Relaxed surfaces of TiHf2N3 (P63/mmc)

Miller indices refer to the conventional cell with roughly a = 3.1 Å, c = 15.5 Å. A slab's termination, or an adsorbate's site, needn't be the most stable one. Unless it was free, the lattice is the bulk crystal's, which may come from another functional.

A (0001) slab (4 Hf, 6 N and 2 Ti atoms), relaxed in RPBE with the first 6 atoms held:
12
Lattice="3.1673 0 0 -1.5837 2.743 0 0 0 29.5645" pbc="T T F"
N 0 0 11.448
Hf 0 1.829 12.905
N 1.584 0.914 14.169
Ti 0 0 15.395
N 0 1.829 16.621
Hf 1.584 0.914 17.885
Ti 0 0 7.562
N 1.584 0.914 8.655
Hf 0 1.829 9.962
N 0 0 19.164
Hf 1.584 0.914 20.957
N 0 1.829 21.768

A (0001) slab with CO added as an adsorbate (1 C, 12 Hf, 18 N, 1 O and 6 Ti atoms), relaxed in RPBE with the first 27 atoms held:
38
Lattice="0 5.486 0 -4.751 2.743 0 0 0 29.5645" pbc="T T F"
N -3.167 1.829 6.547
N 0 1.829 6.547
N -1.584 4.572 6.547
Hf -1.584 0.914 7.358
Hf -3.167 3.657 7.358
Hf 0 3.657 7.358
N 0 0 9.15
N -1.584 2.743 9.15
N -3.167 5.486 9.15
Hf -1.584 0.914 10.429
Hf -3.167 3.657 10.429
Hf 0 3.657 10.429
N -3.167 1.829 11.693
N 0 1.829 11.693
N -1.584 4.572 11.693
Ti 0 0 12.919
Ti -1.584 2.743 12.919
Ti -3.167 5.486 12.919
N -1.584 0.914 14.145
N -3.167 3.657 14.145
N 0 3.657 14.145
Hf -3.167 1.829 15.41
Hf 0 1.829 15.41
Hf -1.584 4.572 15.41
N 0 0 16.867
N -1.584 2.743 16.867
N -3.167 5.486 16.867
Hf -1.575 4.578 18.287
Hf -3.164 1.829 18.356
Hf -4.75 4.576 18.356
N -3.171 3.656 19.621
N -0.006 3.661 19.644
N -1.585 6.395 19.642
Ti -1.602 2.87 20.773
Ti -3.067 5.41 20.773
Ti -0.171 5.389 20.827
C -1.468 4.638 22.075
O -2.582 3.998 22.411

A (0001) slab with CO added as an adsorbate (1 C, 12 Hf, 18 N, 1 O and 6 Ti atoms), relaxed in RPBE with the first 27 atoms held:
38
Lattice="0 5.486 0 -4.751 2.743 0 0 0 29.5645" pbc="T T F"
N -3.167 1.829 6.547
N 0 1.829 6.547
N -1.584 4.572 6.547
Hf -1.584 0.914 7.358
Hf -3.167 3.657 7.358
Hf 0 3.657 7.358
N 0 0 9.15
N -1.584 2.743 9.15
N -3.167 5.486 9.15
Hf -1.584 0.914 10.429
Hf -3.167 3.657 10.429
Hf 0 3.657 10.429
N -3.167 1.829 11.693
N 0 1.829 11.693
N -1.584 4.572 11.693
Ti 0 0 12.919
Ti -1.584 2.743 12.919
Ti -3.167 5.486 12.919
N -1.584 0.914 14.145
N -3.167 3.657 14.145
N 0 3.657 14.145
Hf -3.167 1.829 15.41
Hf 0 1.829 15.41
Hf -1.584 4.572 15.41
N 0 0 16.867
N -1.584 2.743 16.867
N -3.167 5.486 16.867
Hf -1.581 4.536 18.347
Hf -4.719 4.587 18.347
Hf -3.211 1.854 18.367
N -1.586 0.916 19.485
N -3.173 3.643 19.726
N -4.741 6.413 19.726
Ti -1.548 2.621 20.724
Ti -3.043 5.516 20.724
Ti -0.141 0.082 20.805
C -1.448 0.836 22.085
O -2.59 1.495 22.307
